Relaxed structures from a DFT study of an adlayer of HCOO on Ru(10-15)

They can include metastable forms and reference structures, such as a clean host or a free molecule. Learned potentials proposed many of the starting structures, and made any amorphous part.

A slab (CHO2Ru80), relaxed in rev-vdW-DF2 with the first 40 atoms held:
84
Lattice="12.5651 0 0 -1.1695 10.7792 0 0 0 25" pbc="T T F"
Ru 6.883 0.747 6
Ru 6.591 3.442 6
Ru 6.299 6.136 6
Ru 6.006 8.831 6
Ru 0.308 0.034 6.134
Ru 0.016 2.728 6.134
Ru -0.276 5.423 6.134
Ru -0.569 8.118 6.134
Ru 4.544 1.856 6.803
Ru 4.252 4.551 6.803
Ru 3.96 7.246 6.803
Ru 3.667 9.941 6.803
Ru 10.535 1.143 6.937
Ru 10.242 3.838 6.937
Ru 9.95 6.533 6.937
Ru 9.657 9.227 6.937
Ru 2.498 0.271 7.607
Ru 2.205 2.966 7.607
Ru 1.913 5.661 7.607
Ru 1.621 8.355 7.607
Ru 8.196 2.252 7.741
Ru 7.903 4.947 7.741
Ru 7.611 7.642 7.741
Ru 7.318 10.337 7.741
Ru 0.159 1.381 8.411
Ru -0.134 4.075 8.411
Ru -0.426 6.77 8.411
Ru -0.718 9.465 8.411
Ru 6.149 0.667 8.544
Ru 5.857 3.362 8.544
Ru 5.564 6.057 8.544
Ru 5.272 8.752 8.544
Ru 10.385 2.49 9.214
Ru 10.092 5.185 9.214
Ru 9.8 7.88 9.214
Ru 9.508 10.574 9.214
Ru 3.81 1.777 9.348
Ru 3.518 4.471 9.348
Ru 3.225 7.166 9.348
Ru 2.933 9.861 9.348
Ru 8.348 0.905 10.008
Ru 8.057 3.601 10.01
Ru 7.764 6.297 10.008
Ru 7.472 8.991 10.008
Ru 1.768 0.194 10.114
Ru 1.474 2.886 10.114
Ru 1.182 5.58 10.114
Ru 0.891 8.272 10.114
Ru 6.003 2.016 10.795
Ru 5.709 4.71 10.795
Ru 5.418 7.404 10.793
Ru 5.126 10.101 10.795
Ru 11.977 1.299 10.937
Ru 11.393 6.69 10.937
Ru 11.089 9.383 10.938
Ru 11.689 3.995 10.956
Ru 3.928 0.425 11.646
Ru 3.635 3.12 11.647
Ru 3.342 5.816 11.647
Ru 3.05 8.512 11.645
Ru 9.636 2.41 11.721
Ru 9.344 5.102 11.721
Ru 9.044 7.795 11.736
Ru 8.751 10.495 11.737
Ru 1.583 1.534 12.323
Ru 1.293 4.229 12.325
Ru 0.998 6.924 12.323
Ru 0.705 9.618 12.318
Ru 7.552 0.821 12.469
Ru 7.257 3.515 12.47
Ru 6.966 6.21 12.468
Ru 6.674 8.905 12.469
Ru 11.908 2.658 13.119
Ru 11.616 5.347 13.121
Ru 11.305 8.066 13.085
Ru 11.017 10.715 13.084
Ru 5.325 1.941 13.23
Ru 5.032 4.636 13.229
Ru 4.738 7.331 13.229
Ru 4.446 10.026 13.23
O 11.429 2.827 15.119
O 11.188 5.079 15.121
C 11.17 3.938 15.674
H 10.901 3.907 16.744

A slab (CHO2Ru80), relaxed in rev-vdW-DF2 with the first 40 atoms held:
84
Lattice="12.5651 0 0 -1.1695 10.7792 0 0 0 25" pbc="T T F"
Ru 6.883 0.747 6
Ru 6.591 3.442 6
Ru 6.299 6.136 6
Ru 6.006 8.831 6
Ru 0.308 0.034 6.134
Ru 0.016 2.728 6.134
Ru -0.276 5.423 6.134
Ru -0.569 8.118 6.134
Ru 4.544 1.856 6.803
Ru 4.252 4.551 6.803
Ru 3.96 7.246 6.803
Ru 3.667 9.941 6.803
Ru 10.535 1.143 6.937
Ru 10.242 3.838 6.937
Ru 9.95 6.533 6.937
Ru 9.657 9.227 6.937
Ru 2.498 0.271 7.607
Ru 2.205 2.966 7.607
Ru 1.913 5.661 7.607
Ru 1.621 8.355 7.607
Ru 8.196 2.252 7.741
Ru 7.903 4.947 7.741
Ru 7.611 7.642 7.741
Ru 7.318 10.337 7.741
Ru 0.159 1.381 8.411
Ru -0.134 4.075 8.411
Ru -0.426 6.77 8.411
Ru -0.718 9.465 8.411
Ru 6.149 0.667 8.544
Ru 5.857 3.362 8.544
Ru 5.564 6.057 8.544
Ru 5.272 8.752 8.544
Ru 10.385 2.49 9.214
Ru 10.092 5.185 9.214
Ru 9.8 7.88 9.214
Ru 9.508 10.574 9.214
Ru 3.81 1.777 9.348
Ru 3.518 4.471 9.348
Ru 3.225 7.166 9.348
Ru 2.933 9.861 9.348
Ru 8.345 0.905 10.013
Ru 8.049 3.6 10.018
Ru 7.76 6.296 10.012
Ru 7.474 8.991 10.007
Ru 1.769 0.191 10.115
Ru 1.48 2.886 10.115
Ru 1.183 5.582 10.114
Ru 0.891 8.276 10.115
Ru 6.003 2.013 10.78
Ru 5.71 4.713 10.78
Ru 5.416 7.402 10.79
Ru 5.123 10.102 10.79
Ru 11.968 1.299 10.936
Ru 11.671 3.992 10.938
Ru 11.382 6.689 10.935
Ru 11.091 9.383 10.935
Ru 3.931 0.432 11.643
Ru 3.649 3.123 11.648
Ru 3.347 5.81 11.643
Ru 9.618 2.409 11.745
Ru 9.326 5.1 11.746
Ru 9.04 7.795 11.745
Ru 3.046 8.51 11.652
Ru 8.747 10.495 11.746
Ru 1.579 1.535 12.323
Ru 1.284 4.226 12.323
Ru 0.99 6.923 12.325
Ru 0.7 9.617 12.325
Ru 7.54 0.82 12.469
Ru 7.246 3.513 12.467
Ru 6.956 6.209 12.469
Ru 6.676 8.905 12.464
Ru 11.889 2.653 13.082
Ru 11.595 5.348 13.081
Ru 11.298 8.043 13.079
Ru 11.011 10.738 13.08
Ru 4.736 7.357 13.222
Ru 4.449 10 13.222
Ru 5.281 1.915 13.278
Ru 4.984 4.654 13.278
O 5.234 2.153 15.335
O 4.988 4.409 15.335
C 5.105 3.28 15.902
H 5.09 3.278 17.007

A slab (C4H4O8Ru80), relaxed in rev-vdW-DF2 with the first 40 atoms held:
96
Lattice="12.5651 0 0 -1.1695 10.7792 0 0 0 25" pbc="T T F"
Ru 6.883 0.747 6
Ru 6.591 3.442 6
Ru 6.299 6.136 6
Ru 6.006 8.831 6
Ru 0.308 0.034 6.134
Ru 0.016 2.728 6.134
Ru -0.276 5.423 6.134
Ru -0.569 8.118 6.134
Ru 4.544 1.856 6.803
Ru 4.252 4.551 6.803
Ru 3.96 7.246 6.803
Ru 3.667 9.941 6.803
Ru 10.535 1.143 6.937
Ru 10.242 3.838 6.937
Ru 9.95 6.533 6.937
Ru 9.657 9.227 6.937
Ru 2.498 0.271 7.607
Ru 2.205 2.966 7.607
Ru 1.913 5.661 7.607
Ru 1.621 8.355 7.607
Ru 8.196 2.252 7.741
Ru 7.903 4.947 7.741
Ru 7.611 7.642 7.741
Ru 7.318 10.337 7.741
Ru 0.159 1.381 8.411
Ru -0.134 4.075 8.411
Ru -0.426 6.77 8.411
Ru -0.718 9.465 8.411
Ru 6.149 0.667 8.544
Ru 5.857 3.362 8.544
Ru 5.564 6.057 8.544
Ru 5.272 8.752 8.544
Ru 10.385 2.49 9.214
Ru 10.092 5.185 9.214
Ru 9.8 7.88 9.214
Ru 9.508 10.574 9.214
Ru 3.81 1.777 9.348
Ru 3.518 4.471 9.348
Ru 3.225 7.166 9.348
Ru 2.933 9.861 9.348
Ru 8.346 0.906 10.02
Ru 8.052 3.6 10.019
Ru 7.761 6.295 10.02
Ru 7.467 8.99 10.019
Ru 1.772 0.193 10.12
Ru 1.476 2.885 10.12
Ru 1.187 5.583 10.12
Ru 0.892 8.275 10.12
Ru 6.008 2.018 10.772
Ru 5.715 4.708 10.773
Ru 5.423 7.408 10.772
Ru 5.13 10.097 10.773
Ru 11.987 1.3 10.94
Ru 11.402 6.69 10.94
Ru 11.687 3.995 10.955
Ru 11.102 9.384 10.955
Ru 3.941 0.428 11.65
Ru 3.649 3.122 11.638
Ru 3.356 5.817 11.65
Ru 3.064 8.512 11.638
Ru 9.624 2.408 11.724
Ru 9.332 5.102 11.723
Ru 9.039 7.798 11.724
Ru 8.748 10.491 11.723
Ru 1.586 1.532 12.331
Ru 1.286 4.231 12.33
Ru 1.001 6.922 12.331
Ru 0.701 9.62 12.331
Ru 7.547 0.819 12.461
Ru 7.247 3.514 12.467
Ru 6.963 6.209 12.461
Ru 6.662 8.903 12.467
Ru 11.912 2.668 13.122
Ru 11.619 5.337 13.123
Ru 11.327 8.058 13.122
Ru 11.034 10.726 13.124
Ru 5.284 1.931 13.264
Ru 4.991 4.638 13.264
Ru 4.699 7.321 13.264
Ru 4.406 10.028 13.264
O 11.424 2.825 15.118
O 11.18 5.077 15.12
O 10.838 8.214 15.117
O 10.594 10.467 15.12
O 5.403 1.727 15.319
O 5.059 4.861 15.32
O 4.818 7.116 15.319
O 4.475 10.251 15.32
C 11.167 3.936 15.671
C 10.581 9.325 15.671
C 5.555 0.603 15.885
C 4.97 5.992 15.885
H 10.905 3.906 16.744
H 10.318 9.296 16.744
H 5.614 0.61 16.989
H 5.029 5.999 16.989

A slab (C4H4O8Ru80), relaxed in rev-vdW-DF2 with the first 40 atoms held:
96
Lattice="12.5651 0 0 -1.1695 10.7792 0 0 0 25" pbc="T T F"
Ru 6.883 0.747 6
Ru 6.591 3.442 6
Ru 6.299 6.136 6
Ru 6.006 8.831 6
Ru 0.308 0.034 6.134
Ru 0.016 2.728 6.134
Ru -0.276 5.423 6.134
Ru -0.569 8.118 6.134
Ru 4.544 1.856 6.803
Ru 4.252 4.551 6.803
Ru 3.96 7.246 6.803
Ru 3.667 9.941 6.803
Ru 10.535 1.143 6.937
Ru 10.242 3.838 6.937
Ru 9.95 6.533 6.937
Ru 9.657 9.227 6.937
Ru 2.498 0.271 7.607
Ru 2.205 2.966 7.607
Ru 1.913 5.661 7.607
Ru 1.621 8.355 7.607
Ru 8.196 2.252 7.741
Ru 7.903 4.947 7.741
Ru 7.611 7.642 7.741
Ru 7.318 10.337 7.741
Ru 0.159 1.381 8.411
Ru -0.134 4.075 8.411
Ru -0.426 6.77 8.411
Ru -0.718 9.465 8.411
Ru 6.149 0.667 8.544
Ru 5.857 3.362 8.544
Ru 5.564 6.057 8.544
Ru 5.272 8.752 8.544
Ru 10.385 2.49 9.214
Ru 10.092 5.185 9.214
Ru 9.8 7.88 9.214
Ru 9.508 10.574 9.214
Ru 3.81 1.777 9.348
Ru 3.518 4.471 9.348
Ru 3.225 7.166 9.348
Ru 2.933 9.861 9.348
Ru 8.346 0.905 10.02
Ru 8.052 3.6 10.019
Ru 7.761 6.295 10.02
Ru 7.467 8.99 10.019
Ru 1.772 0.193 10.12
Ru 1.476 2.885 10.12
Ru 1.187 5.583 10.12
Ru 0.892 8.275 10.12
Ru 6.008 2.018 10.772
Ru 5.715 4.708 10.773
Ru 5.423 7.408 10.772
Ru 5.13 10.097 10.772
Ru 11.987 1.3 10.939
Ru 11.402 6.69 10.939
Ru 11.687 3.995 10.955
Ru 11.102 9.384 10.955
Ru 3.941 0.428 11.65
Ru 3.65 3.122 11.638
Ru 3.356 5.817 11.65
Ru 3.065 8.512 11.638
Ru 9.624 2.408 11.724
Ru 9.332 5.102 11.724
Ru 9.039 7.798 11.724
Ru 8.748 10.491 11.724
Ru 1.586 1.532 12.331
Ru 1.286 4.231 12.331
Ru 1.001 6.922 12.331
Ru 0.701 9.62 12.331
Ru 7.545 0.819 12.462
Ru 7.246 3.513 12.468
Ru 6.961 6.209 12.462
Ru 6.661 8.903 12.468
Ru 11.912 2.668 13.122
Ru 11.619 5.337 13.123
Ru 11.327 8.058 13.122
Ru 11.034 10.727 13.123
Ru 5.284 1.931 13.265
Ru 4.991 4.638 13.265
Ru 4.699 7.32 13.265
Ru 4.406 10.028 13.265
O 11.428 2.825 15.118
O 11.184 5.077 15.12
O 10.842 8.215 15.118
O 10.598 10.467 15.12
O 5.375 1.724 15.321
O 5.044 4.86 15.321
O 4.802 7.115 15.321
O 4.447 10.248 15.322
C 11.172 3.936 15.672
C 10.586 9.326 15.672
C 5.518 0.599 15.888
C 4.95 5.99 15.887
H 10.912 3.907 16.746
H 10.325 9.296 16.745
H 5.557 0.604 16.992
H 4.998 5.996 16.991

A slab (C4H4O8Ru80), relaxed in rev-vdW-DF2 with the first 40 atoms held:
96
Lattice="12.5651 0 0 -1.1695 10.7792 0 0 0 25" pbc="T T F"
Ru 6.883 0.747 6
Ru 6.591 3.442 6
Ru 6.299 6.136 6
Ru 6.006 8.831 6
Ru 0.308 0.034 6.134
Ru 0.016 2.728 6.134
Ru -0.276 5.423 6.134
Ru -0.569 8.118 6.134
Ru 4.544 1.856 6.803
Ru 4.252 4.551 6.803
Ru 3.96 7.246 6.803
Ru 3.667 9.941 6.803
Ru 10.535 1.143 6.937
Ru 10.242 3.838 6.937
Ru 9.95 6.533 6.937
Ru 9.657 9.227 6.937
Ru 2.498 0.271 7.607
Ru 2.205 2.966 7.607
Ru 1.913 5.661 7.607
Ru 1.621 8.355 7.607
Ru 8.196 2.252 7.741
Ru 7.903 4.947 7.741
Ru 7.611 7.642 7.741
Ru 7.318 10.337 7.741
Ru 0.159 1.381 8.411
Ru -0.134 4.075 8.411
Ru -0.426 6.77 8.411
Ru -0.718 9.465 8.411
Ru 6.149 0.667 8.544
Ru 5.857 3.362 8.544
Ru 5.564 6.057 8.544
Ru 5.272 8.752 8.544
Ru 10.385 2.49 9.214
Ru 10.092 5.185 9.214
Ru 9.8 7.88 9.214
Ru 9.508 10.574 9.214
Ru 3.81 1.777 9.348
Ru 3.518 4.471 9.348
Ru 3.225 7.166 9.348
Ru 2.933 9.861 9.348
Ru 8.346 0.906 10.02
Ru 8.052 3.6 10.019
Ru 7.761 6.296 10.02
Ru 7.467 8.99 10.019
Ru 1.772 0.19 10.12
Ru 1.476 2.888 10.12
Ru 1.187 5.58 10.12
Ru 0.892 8.277 10.12
Ru 6.007 2.019 10.773
Ru 5.716 4.708 10.772
Ru 5.422 7.408 10.773
Ru 5.131 10.097 10.772
Ru 11.697 3.996 10.938
Ru 11.113 9.385 10.938
Ru 11.977 1.299 10.956
Ru 11.392 6.688 10.956
Ru 3.941 0.428 11.65
Ru 3.65 3.122 11.638
Ru 3.356 5.818 11.65
Ru 3.065 8.512 11.638
Ru 9.624 2.408 11.725
Ru 9.332 5.102 11.724
Ru 9.04 7.798 11.725
Ru 8.748 10.491 11.724
Ru 1.578 1.532 12.331
Ru 1.294 4.231 12.33
Ru 0.994 6.921 12.331
Ru 0.709 9.62 12.33
Ru 7.546 0.819 12.461
Ru 7.248 3.514 12.467
Ru 6.961 6.209 12.461
Ru 6.663 8.904 12.467
Ru 11.913 2.643 13.121
Ru 11.617 5.362 13.123
Ru 11.328 8.033 13.121
Ru 11.033 10.752 13.123
Ru 5.285 1.93 13.265
Ru 4.991 4.638 13.264
Ru 4.7 7.32 13.265
Ru 4.406 10.028 13.264
O 11.734 0.136 15.122
O 11.493 2.388 15.122
O 11.147 5.525 15.122
O 10.906 7.778 15.122
O 5.389 1.724 15.321
O 5.057 4.86 15.319
O 4.808 7.114 15.321
O 4.469 10.249 15.32
C 11.486 1.248 15.677
C 10.899 6.638 15.677
C 5.543 0.6 15.886
C 4.963 5.99 15.886
H 11.239 1.222 16.754
H 10.65 6.611 16.753
H 5.596 0.606 16.99
H 5.02 5.996 16.99

A slab (C4H4O8Ru80), relaxed in rev-vdW-DF2 with the first 40 atoms held:
96
Lattice="12.5651 0 0 -1.1695 10.7792 0 0 0 25" pbc="T T F"
Ru 6.883 0.747 6
Ru 6.591 3.442 6
Ru 6.299 6.136 6
Ru 6.006 8.831 6
Ru 0.308 0.034 6.134
Ru 0.016 2.728 6.134
Ru -0.276 5.423 6.134
Ru -0.569 8.118 6.134
Ru 4.544 1.856 6.803
Ru 4.252 4.551 6.803
Ru 3.96 7.246 6.803
Ru 3.667 9.941 6.803
Ru 10.535 1.143 6.937
Ru 10.242 3.838 6.937
Ru 9.95 6.533 6.937
Ru 9.657 9.227 6.937
Ru 2.498 0.271 7.607
Ru 2.205 2.966 7.607
Ru 1.913 5.661 7.607
Ru 1.621 8.355 7.607
Ru 8.196 2.252 7.741
Ru 7.903 4.947 7.741
Ru 7.611 7.642 7.741
Ru 7.318 10.337 7.741
Ru 0.159 1.381 8.411
Ru -0.134 4.075 8.411
Ru -0.426 6.77 8.411
Ru -0.718 9.465 8.411
Ru 6.149 0.667 8.544
Ru 5.857 3.362 8.544
Ru 5.564 6.057 8.544
Ru 5.272 8.752 8.544
Ru 10.385 2.49 9.214
Ru 10.092 5.185 9.214
Ru 9.8 7.88 9.214
Ru 9.508 10.574 9.214
Ru 3.81 1.777 9.348
Ru 3.518 4.471 9.348
Ru 3.225 7.166 9.348
Ru 2.933 9.861 9.348
Ru 8.346 0.906 10.02
Ru 8.052 3.6 10.019
Ru 7.762 6.296 10.02
Ru 7.467 8.99 10.019
Ru 1.772 0.19 10.12
Ru 1.476 2.888 10.12
Ru 1.187 5.58 10.12
Ru 0.891 8.277 10.12
Ru 6.007 2.019 10.773
Ru 5.716 4.708 10.772
Ru 5.422 7.408 10.773
Ru 5.131 10.097 10.772
Ru 11.697 3.996 10.937
Ru 11.113 9.385 10.937
Ru 11.977 1.299 10.956
Ru 11.392 6.688 10.956
Ru 3.941 0.428 11.65
Ru 3.649 3.122 11.638
Ru 3.356 5.817 11.65
Ru 3.065 8.512 11.638
Ru 9.625 2.408 11.725
Ru 9.333 5.102 11.724
Ru 9.04 7.798 11.725
Ru 8.748 10.491 11.724
Ru 1.579 1.532 12.33
Ru 1.294 4.231 12.33
Ru 0.995 6.921 12.33
Ru 0.709 9.62 12.33
Ru 7.546 0.819 12.462
Ru 7.248 3.514 12.467
Ru 6.961 6.209 12.462
Ru 6.663 8.904 12.467
Ru 11.913 2.643 13.121
Ru 11.617 5.362 13.123
Ru 11.328 8.033 13.121
Ru 11.032 10.751 13.123
Ru 5.284 1.93 13.264
Ru 4.99 4.638 13.264
Ru 4.7 7.32 13.265
Ru 4.405 10.028 13.264
O 11.76 0.138 15.128
O 11.519 2.391 15.128
O 11.177 5.528 15.128
O 10.936 7.78 15.128
O 5.393 1.725 15.32
O 5.057 4.861 15.319
O 4.808 7.115 15.32
O 4.472 10.25 15.319
C 11.522 1.252 15.685
C 10.94 6.642 15.686
C 5.547 0.601 15.886
C 4.963 5.991 15.886
H 11.293 1.228 16.765
H 10.713 6.618 16.767
H 5.602 0.606 16.989
H 5.017 5.996 16.989

A slab (C6H6O12Ru80), relaxed in rev-vdW-DF2 with the first 40 atoms held:
104
Lattice="12.5651 0 0 -1.1695 10.7792 0 0 0 25" pbc="T T F"
Ru 6.883 0.747 6
Ru 6.591 3.442 6
Ru 6.299 6.136 6
Ru 6.006 8.831 6
Ru 0.308 0.034 6.134
Ru 0.016 2.728 6.134
Ru -0.276 5.423 6.134
Ru -0.569 8.118 6.134
Ru 4.544 1.856 6.803
Ru 4.252 4.551 6.803
Ru 3.96 7.246 6.803
Ru 3.667 9.941 6.803
Ru 10.535 1.143 6.937
Ru 10.242 3.838 6.937
Ru 9.95 6.533 6.937
Ru 9.657 9.227 6.937
Ru 2.498 0.271 7.607
Ru 2.205 2.966 7.607
Ru 1.913 5.661 7.607
Ru 1.621 8.355 7.607
Ru 8.196 2.252 7.741
Ru 7.903 4.947 7.741
Ru 7.611 7.642 7.741
Ru 7.318 10.337 7.741
Ru 0.159 1.381 8.411
Ru -0.134 4.075 8.411
Ru -0.426 6.77 8.411
Ru -0.718 9.465 8.411
Ru 6.149 0.667 8.544
Ru 5.857 3.362 8.544
Ru 5.564 6.057 8.544
Ru 5.272 8.752 8.544
Ru 10.385 2.49 9.214
Ru 10.092 5.185 9.214
Ru 9.8 7.88 9.214
Ru 9.508 10.574 9.214
Ru 3.81 1.777 9.348
Ru 3.518 4.471 9.348
Ru 3.225 7.166 9.348
Ru 2.933 9.861 9.348
Ru 8.341 0.901 10.014
Ru 8.05 3.603 10.016
Ru 7.757 6.29 10.014
Ru 7.465 8.993 10.016
Ru 1.771 0.194 10.114
Ru 1.481 2.886 10.116
Ru 1.186 5.584 10.114
Ru 0.896 8.275 10.116
Ru 6.014 2.012 10.798
Ru 5.717 4.711 10.794
Ru 5.429 7.401 10.798
Ru 5.132 10.101 10.794
Ru 11.997 1.304 10.933
Ru 11.413 6.694 10.933
Ru 11.691 3.996 10.952
Ru 11.106 9.385 10.952
Ru 3.928 0.425 11.625
Ru 3.634 3.125 11.636
Ru 3.344 5.814 11.625
Ru 3.049 8.515 11.636
Ru 9.654 2.41 11.678
Ru 9.354 5.106 11.693
Ru 9.069 7.799 11.678
Ru 8.77 10.495 11.693
Ru 1.586 1.537 12.329
Ru 1.284 4.228 12.33
Ru 1.001 6.926 12.329
Ru 0.699 9.617 12.33
Ru 7.552 0.823 12.487
Ru 7.271 3.495 12.495
Ru 6.967 6.213 12.487
Ru 6.686 8.885 12.495
Ru 11.908 2.672 13.123
Ru 11.621 5.343 13.119
Ru 11.324 8.062 13.123
Ru 11.037 10.733 13.119
Ru 5.188 1.937 13.246
Ru 4.916 4.62 13.246
Ru 4.604 7.326 13.246
Ru 4.331 10.01 13.246
O 8.171 1.056 14.473
O 7.987 3.322 14.485
O 7.586 6.446 14.473
O 7.402 8.712 14.485
C 8.258 2.199 15.007
C 7.673 7.588 15.007
O 11.352 2.844 15.104
O 11.161 5.103 15.11
O 10.766 8.234 15.103
O 10.576 10.493 15.11
O 5.299 2.177 15.302
O 5.09 4.436 15.293
O 4.714 7.567 15.302
O 4.506 9.826 15.293
C 11.116 3.962 15.657
C 10.53 9.352 15.657
C 5.251 3.316 15.86
C 4.666 8.706 15.86
H 8.614 2.215 16.054
H 8.029 7.604 16.054
H 10.844 3.938 16.728
H 10.258 9.327 16.728
H 5.349 3.33 16.961
H 4.764 8.719 16.961

A slab (C6H6O12Ru80), relaxed in rev-vdW-DF2 with the first 40 atoms held:
104
Lattice="12.5651 0 0 -1.1695 10.7792 0 0 0 25" pbc="T T F"
Ru 6.883 0.747 6
Ru 6.591 3.442 6
Ru 6.299 6.136 6
Ru 6.006 8.831 6
Ru 0.308 0.034 6.134
Ru 0.016 2.728 6.134
Ru -0.276 5.423 6.134
Ru -0.569 8.118 6.134
Ru 4.544 1.856 6.803
Ru 4.252 4.551 6.803
Ru 3.96 7.246 6.803
Ru 3.667 9.941 6.803
Ru 10.535 1.143 6.937
Ru 10.242 3.838 6.937
Ru 9.95 6.533 6.937
Ru 9.657 9.227 6.937
Ru 2.498 0.271 7.607
Ru 2.205 2.966 7.607
Ru 1.913 5.661 7.607
Ru 1.621 8.355 7.607
Ru 8.196 2.252 7.741
Ru 7.903 4.947 7.741
Ru 7.611 7.642 7.741
Ru 7.318 10.337 7.741
Ru 0.159 1.381 8.411
Ru -0.134 4.075 8.411
Ru -0.426 6.77 8.411
Ru -0.718 9.465 8.411
Ru 6.149 0.667 8.544
Ru 5.857 3.362 8.544
Ru 5.564 6.057 8.544
Ru 5.272 8.752 8.544
Ru 10.385 2.49 9.214
Ru 10.092 5.185 9.214
Ru 9.8 7.88 9.214
Ru 9.508 10.574 9.214
Ru 3.81 1.777 9.348
Ru 3.518 4.471 9.348
Ru 3.225 7.166 9.348
Ru 2.933 9.861 9.348
Ru 8.34 0.903 10.011
Ru 8.05 3.599 10.013
Ru 7.755 6.293 10.012
Ru 7.464 8.993 10.009
Ru 1.771 0.193 10.141
Ru 1.478 2.887 10.13
Ru 1.183 5.578 10.128
Ru 0.892 8.274 10.125
Ru 6.014 2.014 10.777
Ru 5.715 4.707 10.781
Ru 5.427 7.402 10.793
Ru 5.134 10.11 10.779
Ru 11.98 1.308 10.931
Ru 11.691 4.001 10.921
Ru 11.395 6.687 10.942
Ru 11.112 9.372 10.922
Ru 3.952 0.43 11.615
Ru 3.639 3.118 11.648
Ru 3.338 5.811 11.628
Ru 3.049 8.516 11.632
Ru 9.622 2.409 11.74
Ru 9.338 5.1 11.71
Ru 9.067 7.796 11.686
Ru 8.745 10.495 11.731
Ru 1.279 4.243 12.329
Ru 0.982 6.904 12.328
Ru 1.573 1.529 12.364
Ru 0.698 9.617 12.36
Ru 7.543 0.837 12.466
Ru 7.258 3.496 12.456
Ru 6.969 6.213 12.493
Ru 6.679 8.899 12.493
Ru 11.812 2.642 13.104
Ru 11.597 5.356 13.114
Ru 11.263 8.013 13.113
Ru 10.836 10.73 13.09
Ru 4.602 7.33 13.243
Ru 4.372 10.032 13.248
Ru 5.279 1.945 13.26
Ru 4.95 4.604 13.25
O 2.176 1.367 14.4
O 1.245 9.885 14.395
O 7.604 6.49 14.491
O 7.36 8.751 14.493
C 2.456 0.251 14.933
C 7.662 7.639 15.018
O 11.937 0.153 15.145
O 11.207 5.509 15.133
O 10.902 7.755 15.127
O 11.719 2.411 15.154
O 5.364 2.175 15.322
O 5.147 4.433 15.3
O 4.672 7.558 15.299
O 4.458 9.818 15.305
C 11.802 1.28 15.715
C 10.956 6.618 15.69
C 5.307 3.315 15.874
C 4.592 8.69 15.865
H 2.787 0.283 15.989
H 8.02 7.679 16.064
H 11.749 1.27 16.819
H 10.763 6.594 16.778
H 5.402 3.336 16.976
H 4.639 8.691 16.97

A slab (C8H8O16Ru80), relaxed in rev-vdW-DF2 with the first 40 atoms held:
112
Lattice="12.5651 0 0 -1.1695 10.7792 0 0 0 25" pbc="T T F"
Ru 6.883 0.747 6
Ru 6.591 3.442 6
Ru 6.299 6.136 6
Ru 6.006 8.831 6
Ru 0.308 0.034 6.134
Ru 0.016 2.728 6.134
Ru -0.276 5.423 6.134
Ru -0.569 8.118 6.134
Ru 4.544 1.856 6.803
Ru 4.252 4.551 6.803
Ru 3.96 7.246 6.803
Ru 3.667 9.941 6.803
Ru 10.535 1.143 6.937
Ru 10.242 3.838 6.937
Ru 9.95 6.533 6.937
Ru 9.657 9.227 6.937
Ru 2.498 0.271 7.607
Ru 2.205 2.966 7.607
Ru 1.913 5.661 7.607
Ru 1.621 8.355 7.607
Ru 8.196 2.252 7.741
Ru 7.903 4.947 7.741
Ru 7.611 7.642 7.741
Ru 7.318 10.337 7.741
Ru 0.159 1.381 8.411
Ru -0.134 4.075 8.411
Ru -0.426 6.77 8.411
Ru -0.718 9.465 8.411
Ru 6.149 0.667 8.544
Ru 5.857 3.362 8.544
Ru 5.564 6.057 8.544
Ru 5.272 8.752 8.544
Ru 10.385 2.49 9.214
Ru 10.092 5.185 9.214
Ru 9.8 7.88 9.214
Ru 9.508 10.574 9.214
Ru 3.81 1.777 9.348
Ru 3.518 4.471 9.348
Ru 3.225 7.166 9.348
Ru 2.933 9.861 9.348
Ru 8.335 0.901 10.003
Ru 8.044 3.603 10.002
Ru 7.75 6.291 10.003
Ru 7.46 8.992 10.002
Ru 1.769 0.192 10.142
Ru 1.477 2.884 10.136
Ru 1.185 5.582 10.142
Ru 0.892 8.274 10.136
Ru 6.014 2.014 10.793
Ru 5.719 4.714 10.788
Ru 5.429 7.404 10.793
Ru 5.134 10.103 10.788
Ru 11.979 1.306 10.924
Ru 11.691 3.989 10.911
Ru 11.394 6.696 10.924
Ru 11.107 9.378 10.911
Ru 3.935 0.425 11.608
Ru 3.628 3.124 11.63
Ru 3.35 5.815 11.608
Ru 3.043 8.514 11.63
Ru 9.641 2.409 11.697
Ru 9.328 5.102 11.719
Ru 9.056 7.799 11.697
Ru 8.743 10.491 11.719
Ru 1.558 1.517 12.361
Ru 1.267 4.235 12.356
Ru 0.973 6.907 12.361
Ru 0.682 9.625 12.356
Ru 7.554 0.832 12.491
Ru 7.264 3.503 12.489
Ru 6.97 6.221 12.491
Ru 6.679 8.892 12.489
Ru 11.752 2.627 13.097
Ru 11.406 5.338 13.085
Ru 11.167 8.016 13.097
Ru 10.821 10.727 13.085
Ru 5.192 1.942 13.241
Ru 4.922 4.621 13.242
Ru 4.607 7.331 13.241
Ru 4.337 10.011 13.242
O 2.153 1.362 14.393
O 1.804 4.49 14.384
O 1.568 6.752 14.393
O 1.219 9.879 14.384
O 8.175 1.099 14.486
O 7.951 3.362 14.482
O 7.59 6.489 14.486
O 7.366 8.752 14.482
C 2.43 0.245 14.925
C 1.845 5.634 14.925
C 8.251 2.25 15.008
C 7.666 7.639 15.008
O 11.921 0.148 15.143
O 11.633 2.399 15.146
O 11.337 5.538 15.143
O 11.049 7.789 15.146
O 5.267 2.174 15.305
O 5.048 4.434 15.297
O 4.682 7.564 15.305
O 4.463 9.823 15.297
C 11.752 1.27 15.71
C 11.167 6.659 15.71
C 5.191 3.311 15.864
C 4.606 8.7 15.864
H 2.757 0.274 15.981
H 8.627 2.291 16.048
H 2.172 5.664 15.981
H 8.042 7.68 16.048
H 11.699 1.261 16.815
H 11.114 6.651 16.815
H 5.25 3.32 16.968
H 4.665 8.709 16.968
